Relaxed surfaces of Li4BaSrCaSi2N6 (C2)

Miller indices refer to the conventional cell with roughly a = 6.2 Å, b = 9.6 Å, c = 6.2 Å, beta = 92.0°. A slab's termination, or an adsorbate's site, needn't be the most stable one. Unless it was free, the lattice is the bulk crystal's, which may come from another functional.

A (001) slab (4 Ba, 4 Ca, 16 Li, 24 N, 8 Si and 4 Sr atoms), relaxed in r2SCAN:
60
Lattice="6.1897 0 0 0 9.49 0 0 0 28.2073" pbc="T T F"
Ba 5.851 9.484 7.922
Li 2.373 2.093 8.545
Li 2.204 7.65 8.762
Li 5.149 3.203 8.854
Li 5.169 6.315 8.874
N 4.155 1.456 9.177
N 1.079 3.249 9.246
N 4.23 8.063 9.168
N 0.945 6.31 9.324
Si 0.592 4.746 9.933
Si 3.587 9.487 9.948
N 1.823 9.377 10.219
N 4.971 4.665 10.282
Sr 6.08 1.835 11.007
Ca 2.946 3.012 10.977
Sr 2.985 6.479 10.967
Ca 6.109 7.686 11.028
N 4.057 9.444 11.706
N 1.03 4.675 11.763
Si 5.411 4.731 12.038
Si 2.274 9.466 12.029
N 1.786 1.474 12.732
N 4.827 3.291 12.816
N 4.914 6.225 12.763
N 1.72 8.018 12.793
Li 3.72 1.709 13.316
Li 0.708 3.098 13.329
Li 0.669 6.409 13.339
Li 3.766 7.805 13.313
Ba 5.942 0.034 14.076
Ba 2.933 4.779 14.132
Li 2.016 1.664 14.868
Li 5.109 3.06 14.894
Li 5.155 6.454 14.891
Li 1.977 7.843 14.878
N 3.961 1.48 15.444
N 0.966 3.273 15.415
N 4.048 8.036 15.391
N 0.899 6.218 15.475
Si 0.411 4.721 16.179
Si 3.464 9.476 16.169
N 1.655 9.42 16.445
N 4.819 4.699 16.501
Sr 5.89 1.734 17.24
Ca 2.766 2.941 17.179
Sr 2.796 6.58 17.2
Ca 5.929 7.757 17.23
N 3.904 9.41 17.925
N 0.862 4.632 17.989
Si 2.093 0.001 18.274
Si 5.288 4.742 18.259
N 1.74 1.565 18.884
N 4.645 3.318 19.04
N 4.72 6.201 19.03
N 1.606 7.994 18.961
Li 3.706 1.57 19.334
Li 0.482 2.905 19.446
Li 3.726 7.948 19.353
Li 0.312 6.838 19.662
Ba 3.024 4.739 20.286

A (001) slab (2 Ba, 2 Ca, 8 Li, 12 N, 4 Si and 2 Sr atoms), relaxed in r2SCAN with the first 11 atoms held:
30
Lattice="5.6651 0 0 -2.2836 5.1844 0 0 0 27.4414" pbc="T T F"
N 2.268 0.819 12.027
N -0.147 2.497 11.989
Li 3.562 2.446 12.563
Li 0.747 4.232 12.572
Ba 5.64 0.017 13.338
Li 2.579 0.939 14.113
Li -0.191 2.795 14.104
N 3.546 2.779 14.649
N 1.037 4.312 14.687
Si 2.019 3.087 15.409
N 1.077 1.552 15.68
Li -0.3 3.071 7.814
Li 2.528 0.988 8.01
N 3.585 2.914 8.541
N 0.992 4.421 8.591
Si 2.063 3.253 9.217
N 1.205 1.705 9.547
Sr 4.281 1.048 10.113
Ca -0.809 4.327 10.186
N 2.376 3.607 11.055
Si 1.381 2.105 11.291
Ca -0.879 4.129 16.434
Sr 4.107 0.88 16.469
N 2.294 3.395 17.192
Si 1.272 1.932 17.432
N -0.212 2.357 18.229
N 2.149 0.681 18.258
Li 3.494 2.484 18.628
Li 0.76 4.139 18.628
Ba 0.522 0.859 20.188

A (111) slab (3 Ba, 3 Ca, 12 Li, 18 N, 6 Si and 3 Sr atoms), relaxed in r2SCAN with the first 15 atoms held:
45
Lattice="5.6651 0 0 2.1717 8.1958 0 0 0 26.3014" pbc="T T F"
Li 2.103 2.185 11.824
Li 3.086 0.027 11.952
N 3.27 4.108 11.995
Ca 6.362 5.14 11.963
N 5.812 2.653 12.16
Si 4.295 2.935 12.938
N 4.516 6.605 12.948
Ba 0.025 0.011 13.156
N 3.398 1.527 13.406
Si 3.535 5.258 13.404
N 2.007 5.632 14.133
Sr 1.486 3.061 14.37
N 4.476 4.049 14.388
Li 4.806 8.153 14.39
Li 5.744 6.055 14.477
Li 4.289 5.863 7.803
Ca 0.755 0.075 8.153
Li 5.204 3.279 8.248
N 5.369 7.411 8.214
N 2.414 6.007 8.351
N 4.649 1.714 8.999
Si 6.502 6.267 8.976
Ba 2.359 3.418 9.099
N 5.602 4.802 9.337
Si 3.596 0.403 9.456
N 2.103 0.868 10.218
Li 4.889 3.324 10.52
Sr 3.789 6.409 10.479
N 6.695 7.357 10.481
Li 5.878 1.278 10.55
N 1.099 0.765 15.823
Li 2.932 4.893 15.801
Li 1.967 7.015 15.794
Ca 4.003 1.723 15.855
N 5.739 7.407 16.143
Si 4.213 7.767 16.879
N 2.21 3.314 16.973
Ba 5.473 4.769 17.125
Si 1.239 1.889 17.292
N 3.221 6.388 17.289
N 5.292 2.206 17.815
Li 2.639 4.832 18.045
N 2.25 0.741 18.189
Li 3.414 2.324 18.383
Sr 7.118 8.062 18.425

A (112) slab (4 Ba, 4 Ca, 16 Li, 24 N, 8 Si and 4 Sr atoms), relaxed in r2SCAN with the first 28 atoms held:
60
Lattice="5.6651 0 0 -1.2097 12.2304 0 0 0 25.9762" pbc="T T F"
Si 0.153 9.372 10.953
N 1.135 10.795 10.954
Li 2.103 2.501 11.101
Sr 3.77 6.982 11.164
N 1.095 7.912 11.498
N 0.147 2.836 11.569
Ba 0.025 0.014 11.665
N 4.29 9.493 11.764
N 3.27 4.268 11.88
Ca 0.697 5.255 12.18
Li 2.362 9.783 12.226
N 3.398 1.371 12.389
Si 4.295 2.854 12.397
Li 1.425 11.798 12.817
Li -0.407 8.179 13.159
Si 3.535 4.904 13.583
N 4.516 6.327 13.583
Li 4.275 10.263 13.731
Sr 1.486 2.514 13.793
N 4.476 3.444 14.127
N 2.319 10.599 14.199
Ba 2.197 7.777 14.295
N 2.007 5.025 14.393
N -0.224 12.03 14.509
Ca 4.079 0.787 14.81
Li 0.079 5.315 14.855
N -0.096 9.133 15.018
Si 0.801 10.616 15.026
Li 5.105 4.775 8.121
N 4.591 3.062 8.46
Li 4.358 7.407 8.494
Sr 0.194 11.534 8.496
Si 3.839 1.585 8.749
Ba 2.213 4.507 8.713
N 4.699 0.13 9.018
N 2.5 7.307 9.005
N 2.221 1.589 9.216
N -0.106 8.811 9.275
Li 0.393 2.058 9.429
N -0.017 5.908 9.568
Ca 2.975 9.7 9.616
Si 0.935 7.379 9.686
Li 4.835 4.013 10.264
Li 3.057 0.315 10.629
Li 4.796 7.413 15.324
Li 3.034 3.751 15.701
Si 1.18 0.404 16.257
N 2.21 1.812 16.371
Li 1.773 5.73 16.545
Sr 3.704 10.289 16.532
N 0.928 11.154 16.739
N -0.065 6.239 16.792
N 5.261 0.618 16.887
N 3.034 7.566 16.936
Si 3.974 6.171 17.228
Ba 0.002 3.284 17.28
Ca 0.817 8.355 17.277
Li 3.393 0.424 17.389
N 3.26 4.67 17.493
Li 2.777 2.94 17.812

A (110) slab (4 Ba, 4 Ca, 16 Li, 24 N, 8 Si and 4 Sr atoms), relaxed in r2SCAN with the first 18 atoms held:
60
Lattice="6.207 0 0 0.2042 11.3283 0 0 0 26.1648" pbc="T T F"
N 3.826 3.404 11.483
N 3.928 9.068 11.483
Sr 3.001 0.744 12.094
Li 5.403 4.878 12.139
Sr 3.104 6.408 12.094
Li 5.505 10.542 12.139
N 1.272 4.529 12.317
N 1.374 10.193 12.317
Ba 6.105 2.26 13.082
Ba 6.207 7.925 13.082
N 4.793 5.63 13.933
N 4.895 11.295 13.933
Ca 3.001 3.817 14.097
Li 0.692 5.302 14.072
Ca 3.104 9.481 14.097
Li 0.794 10.967 14.072
N 2.177 1.258 14.774
N 2.279 6.923 14.774
Ba 6.001 0.084 8.007
N 5.121 9.14 8.747
N 4.876 3.177 8.782
Li 0.485 3.936 8.885
Ca 3.348 7.01 9.015
Li 0.897 8.9 9.069
Ca 3.108 1.735 9.166
N 2.394 4.648 9.626
N 2.442 10.345 9.622
Si 4.177 4.314 9.868
Si 4.23 10.02 9.915
N 4.96 5.828 10.218
Li 5.632 7.702 10.151
N 4.822 0.227 10.252
Li 5.561 2.141 10.258
Li 0.814 5.859 10.442
N 1.474 7.788 10.568
Li 0.743 0.161 10.709
N 1.323 2.12 10.675
Si 2.064 3.645 11.083
Si 2.178 9.283 11.079
Si 3.938 0.992 15.109
Si 4.043 6.638 15.108
N 4.772 8.205 15.341
Li 5.348 10.076 15.436
N 4.682 2.513 15.459
Li 5.305 4.407 15.62
Li 0.607 2.542 15.873
N 1.237 4.407 15.876
Li 0.576 8.111 15.931
N 1.365 10.048 15.943
Si 1.905 0.26 16.296
Si 1.929 5.943 16.302
N 3.734 5.747 16.641
N 3.702 0.077 16.665
Li 5.273 1.492 17.029
Sr 3.092 8.466 17.247
Sr 2.794 3.2 17.349
N 0.961 1.135 17.445
Li 5.623 6.157 17.374
N 1.142 6.984 17.421
Ba 6.237 10.327 18.142
